Relaxed surfaces of Ti2Hf3Sn3 (P63/mcm)

Miller indices refer to the conventional cell with roughly a = 8.3 Å, c = 5.6 Å. A slab's termination, or an adsorbate's site, needn't be the most stable one. Unless it was free, the lattice is the bulk crystal's, which may come from another functional.

A (0001) slab (12 Hf, 12 Sn and 8 Ti atoms), relaxed in RPBE:
32
Lattice="8.3566 0 0 -4.1783 7.237 0 0 0 26.1975" pbc="T T F"
Ti 4.178 2.412 7.783
Sn 1.606 2.999 8.669
Sn -2.384 4.346 8.669
Sn 0.778 7.128 8.669
Hf 1.865 0.052 9.097
Hf 7.379 1.589 9.097
Hf 3.291 5.596 9.097
Ti 0 4.825 10.202
Ti 4.178 2.412 10.288
Hf 6.367 0.013 11.674
Hf 1.006 1.717 11.674
Sn -1.657 2.934 11.699
Sn 2.466 4.336 11.699
Hf 5.162 5.507 11.674
Sn -0.809 7.205 11.699
Ti 4.178 2.412 13.047
Ti 0 4.825 13.151
Sn 4.988 0.032 14.498
Hf -0.984 1.73 14.524
Sn 1.712 2.902 14.498
Sn 5.835 4.303 14.498
Hf 3.172 5.52 14.524
Hf -2.188 7.224 14.524
Ti 0 4.825 15.909
Ti 4.178 2.412 15.996
Hf 0.887 1.641 17.1
Hf -3.201 5.648 17.1
Hf 2.313 7.185 17.1
Sn 3.401 0.109 17.528
Sn 6.562 2.891 17.528
Sn 2.572 4.238 17.528
Ti 0 4.825 18.415

A (0001) slab with Cl added as an adsorbate (1 Cl, 12 Hf, 12 Sn and 8 Ti atoms), relaxed in RPBE with the first 23 atoms held:
33
Lattice="8.3566 0 0 -4.1783 7.237 0 0 0 26.1975" pbc="T T F"
Ti 4.178 2.412 6.533
Sn 1.606 2.999 7.419
Sn -2.384 4.346 7.419
Sn 0.778 7.128 7.419
Hf 1.865 0.052 7.847
Hf 7.379 1.589 7.847
Hf 3.291 5.596 7.847
Ti 4.178 2.412 9.038
Ti 0 4.825 8.952
Hf 6.367 0.013 10.424
Hf 1.006 1.717 10.424
Sn -1.657 2.934 10.449
Sn 2.466 4.336 10.449
Hf 5.162 5.507 10.424
Sn -0.809 7.205 10.449
Ti 4.178 2.412 11.797
Ti 0 4.825 11.901
Sn 4.988 0.032 13.248
Sn 1.712 2.902 13.248
Sn 5.835 4.303 13.248
Hf -0.984 1.73 13.274
Hf 3.172 5.52 13.274
Hf -2.188 7.224 13.274
Ti 0 4.825 14.639
Ti 4.178 2.412 14.755
Hf 0.946 1.793 15.872
Hf -3.099 5.522 15.872
Hf 2.153 7.16 15.872
Sn 3.385 0.111 16.262
Sn 6.568 2.877 16.263
Sn 2.582 4.25 16.262
Ti 0 4.825 17.151
Cl 0 0 17.596

A (0001) slab with Cl added as an adsorbate (1 Cl, 12 Hf, 12 Sn and 8 Ti atoms), relaxed in RPBE with the first 23 atoms held:
33
Lattice="8.3566 0 0 -4.1783 7.237 0 0 0 26.1975" pbc="T T F"
Ti 4.178 2.412 6.533
Sn 1.606 2.999 7.419
Sn -2.384 4.346 7.419
Sn 0.778 7.128 7.419
Hf 1.865 0.052 7.847
Hf 7.379 1.589 7.847
Hf 3.291 5.596 7.847
Ti 4.178 2.412 9.038
Ti 0 4.825 8.952
Hf 6.367 0.013 10.424
Hf 1.006 1.717 10.424
Sn -1.657 2.934 10.449
Sn 2.466 4.336 10.449
Hf 5.162 5.507 10.424
Sn -0.809 7.205 10.449
Ti 4.178 2.412 11.797
Ti 0 4.825 11.901
Sn 4.988 0.032 13.248
Sn 1.712 2.902 13.248
Sn 5.835 4.303 13.248
Hf -0.984 1.73 13.274
Hf 3.172 5.52 13.274
Hf -2.188 7.224 13.274
Ti 4.155 2.387 14.747
Ti 0.018 4.829 14.684
Hf 6.503 0.01 15.827
Hf -3.193 5.724 15.829
Hf 0.905 1.799 16.116
Sn 6.512 2.949 16.16
Sn 2.63 4.354 16.156
Sn 3.427 0.072 16.33
Ti 0.046 4.672 17.283
Cl 0.855 2.723 18.597

A (0001) slab with Cl added as an adsorbate (1 Cl, 12 Hf, 12 Sn and 8 Ti atoms), relaxed in RPBE with the first 23 atoms held:
33
Lattice="8.3566 0 0 -4.1783 7.237 0 0 0 26.1975" pbc="T T F"
Ti 4.178 2.412 6.533
Sn 1.606 2.999 7.419
Sn -2.384 4.346 7.419
Sn 0.778 7.128 7.419
Hf 1.865 0.052 7.847
Hf 7.379 1.589 7.847
Hf 3.291 5.596 7.847
Ti 4.178 2.412 9.038
Ti 0 4.825 8.952
Hf 6.367 0.013 10.424
Hf 1.006 1.717 10.424
Sn -1.657 2.934 10.449
Sn 2.466 4.336 10.449
Hf 5.162 5.507 10.424
Sn -0.809 7.205 10.449
Ti 4.178 2.412 11.797
Ti 0 4.825 11.901
Sn 4.988 0.032 13.248
Sn 1.712 2.902 13.248
Sn 5.835 4.303 13.248
Hf -0.984 1.73 13.274
Hf 3.172 5.52 13.274
Hf -2.188 7.224 13.274
Ti 0 4.825 14.618
Ti 4.178 2.412 14.792
Hf 0.909 1.646 15.861
Hf -3.207 5.627 15.86
Hf 2.299 7.201 15.86
Sn 3.391 0.066 16.266
Sn 6.604 2.904 16.265
Sn 2.54 4.267 16.266
Ti 0 4.824 17.387
Cl -0.009 4.824 19.632

A (0001) slab with OH added as an adsorbate (1 H, 12 Hf, 1 O, 12 Sn and 8 Ti atoms), relaxed in RPBE with the first 23 atoms held:
34
Lattice="8.3566 0 0 -4.1783 7.237 0 0 0 26.1975" pbc="T T F"
Ti 4.178 2.412 6.533
Sn 1.606 2.999 7.419
Sn -2.384 4.346 7.419
Sn 0.778 7.128 7.419
Hf 1.865 0.052 7.847
Hf 7.379 1.589 7.847
Hf 3.291 5.596 7.847
Ti 4.178 2.412 9.038
Ti 0 4.825 8.952
Hf 6.367 0.013 10.424
Hf 1.006 1.717 10.424
Sn -1.657 2.934 10.449
Sn 2.466 4.336 10.449
Hf 5.162 5.507 10.424
Sn -0.809 7.205 10.449
Ti 4.178 2.412 11.797
Ti 0 4.825 11.901
Sn 4.988 0.032 13.248
Sn 1.712 2.902 13.248
Sn 5.835 4.303 13.248
Hf -0.984 1.73 13.274
Hf 3.172 5.52 13.274
Hf -2.188 7.224 13.274
Ti 0 4.825 14.626
Ti 4.178 2.412 14.728
Hf 0.921 1.743 15.85
Hf -3.129 5.568 15.85
Hf 2.208 7.163 15.85
Sn 3.417 0.126 16.291
Sn 6.539 2.896 16.291
Sn 2.579 4.215 16.291
O 0 0 16.957
Ti 0 4.825 17.124
H 0 0 17.929

A (0001) slab with OH added as an adsorbate (1 H, 12 Hf, 1 O, 12 Sn and 8 Ti atoms), relaxed in RPBE with the first 23 atoms held:
34
Lattice="8.3566 0 0 -4.1783 7.237 0 0 0 26.1975" pbc="T T F"
Ti 4.178 2.412 6.533
Sn 1.606 2.999 7.419
Sn -2.384 4.346 7.419
Sn 0.778 7.128 7.419
Hf 1.865 0.052 7.847
Hf 7.379 1.589 7.847
Hf 3.291 5.596 7.847
Ti 4.178 2.412 9.038
Ti 0 4.825 8.952
Hf 6.367 0.013 10.424
Hf 1.006 1.717 10.424
Sn -1.657 2.934 10.449
Sn 2.466 4.336 10.449
Hf 5.162 5.507 10.424
Sn -0.809 7.205 10.449
Ti 4.178 2.412 11.797
Ti 0 4.825 11.901
Sn 4.988 0.032 13.248
Sn 1.712 2.902 13.248
Sn 5.835 4.303 13.248
Hf -0.984 1.73 13.274
Hf 3.172 5.52 13.274
Hf -2.188 7.224 13.274
Ti 0 4.825 14.606
Ti 4.178 2.413 14.798
Hf 0.913 1.646 15.854
Hf -3.209 5.624 15.855
Hf 2.297 7.204 15.854
Sn 3.39 0.061 16.268
Sn 6.61 2.905 16.269
Sn 2.536 4.271 16.27
Ti -0.001 4.826 17.423
O -0.013 4.83 19.235
H -0.051 4.84 20.198
